CsLi2P (Pmmn)

CsLi2P was modelled from CsLi2Sb (Pmmn; itself a constructed crystal) by replacing Sb by P.

Method
VASP relaxed the cell in PBEsol, with PBE PAW potentials (Li_sv, P, Cs_sv), a 520 eV cutoff, Gaussian smearing of 0.02 eV. That geometry also served for the hybrid HSE06 (VASP). A copy was also relaxed with the machine-learned potential PET-OMat-S.

Computing times, on virtual CPUs of a shared AMD EPYC server
Method | k-points | One run
PBEsol (VASP) | 6×4×4 | 85 s on 1 CPU
r2SCAN (VASP) | 6×4×4 | 4.9 min on 1 CPU
mTASK (VASP) | 6×4×4 | 6.4 min on 1 CPU
DD-RSH-CAM (VASP) | 3×2×2 | 1.8 min on 2 CPUs
HSE06 (VASP) | 3×2×2 | 1.8 min on 2 CPUs
PET-OMat-S | n/a | under 1 s on 1 CPU
One run is the wall time to compute the 8-atom cell from scratch, at fixed geometry with those k-points, plus any analysis of its bands, orbitals and charges, which differs between methods. One run of DD-RSH-CAM (VASP) leaves out the run for its permittivity.

The formation energy's elemental references include orthorhombic P.

Structure
The crystal is orthorhombic (Pmmn). Its primitive cell in extended XYZ format, in Å:
8
Lattice="4.3388 0 0 0 6.8022 0 0 0 6.5634" pbc="T T T"
Li 2.169 2.134 3.799
Li 0 1.267 2.764
Li 2.169 4.668 3.799
Li 0 5.535 2.764
P 2.169 0 2.457
P 0 3.401 4.107
Cs 2.169 3.401 0.607
Cs 0 0 5.957

Properties
Band gap (eV): PBEsol gives 0.97, HSE06 gives 1.76
Formation energy (eV/atom): PBEsol gives −0.546, PET-OMat-S gives −0.549
Volume per atom (Å³): PBEsol gives 24.21, PET-OMat-S gives 25.43
Bulk modulus (GPa): PBEsol gives 22, PET-OMat-S gives 19
Harmonic-mean electron mass (m_e): PBEsol gives 0.278
Shear modulus (GPa): PBEsol gives 13, PET-OMat-S gives 12

In PBEsol the gap is direct; the valence edge is mainly P p; the conduction edge is mainly Cs s and P s. mTASK in the program VASP disagrees on the band gap, giving 3.55 eV.

Stability
At 0 K, PBEsol finds no imaginary vibration at the zone centre.